Tetragonal Fr5HCl4 from first principles

Fr5HCl4 was built from Fr5HF4 (I4/m; itself a constructed crystal) by replacing F by Cl.

The geometry is from r2SCAN (our DFT code, 500 eV cutoff) under symmetry constraints. Single-point runs followed with the hybrid HSE06 (VASP) and the hybrid DD-r2SCANH+SOC (our DFT code). Values from PBEsol (our DFT code) follow a separate relaxation.

Computing times, on virtual CPUs of a shared AMD EPYC server
Method | k-points | One run
r2SCAN (our DFT code) | 5×5×5 | 1.7 min on 1 CPU
PBEsol (our DFT code) | 5×5×5 | 65 s on 1 CPU
LAK (VASP) | 5×5×5 | not given
mBEEF (VASP) | 5×5×5 | not given
HSE06 (VASP) | 3×3×3 | not given
DD-r2SCANH+SOC (our DFT code) | 3×3×3 | 5.7 min on 12 CPUs
One run is the wall time to compute the 10-atom cell from scratch, at fixed geometry with those k-points, plus any analysis of its bands, orbitals and charges, which differs between methods. One run of DD-r2SCANH+SOC (our DFT code) leaves out the run for its permittivity.

DD-r2SCANH is a dielectric-dependent global hybrid on r2SCAN, whose share of exact exchange is 1/ε∞. By the cell's electronic permittivity in r2SCAN, 1/ε∞ is 39.7%.

data_Fr5HCl4
_symmetry_space_group_name_H-M 'I4/m'
_symmetry_Int_Tables_number 87
_cell_length_a 11.141
_cell_length_b 11.141
_cell_length_c 7.091
_cell_angle_alpha 90
_cell_angle_beta 90
_cell_angle_gamma 90
loop_
_atom_site_label
_atom_site_fract_x
_atom_site_fract_y
_atom_site_fract_z
H1 0 0 0.5
Cl1 0.3008 0.0947 0
Fr1 0 0 0
Fr2 0.2134 0.4054 0

Band gap (eV): r2SCAN gives 3.16, HSE06 gives 3.72, PBEsol gives 2.75, DD-r2SCANH+SOC gives 5.41
Formation energy (eV/atom): r2SCAN gives −1.767, PBEsol gives −1.558
Volume per atom (Å³): r2SCAN gives 44.00, PBEsol gives 41.82
Bulk modulus (GPa): PBEsol gives 13
Harmonic-mean electron mass (m_e): r2SCAN gives 0.623, PBEsol gives 0.639
Mean electronic permittivity: r2SCAN gives 2.52, PBEsol gives 2.77
Shear modulus (GPa): PBEsol gives 6
Debye temperature from elasticity (K): PBEsol gives 107
Highest TO phonon at Γ (cm⁻¹): r2SCAN gives 440, PBEsol gives 441

In r2SCAN the gap is indirect; the valence edge is mainly H s.

At 0 K, r2SCAN finds a vibration that is very soft or unstable.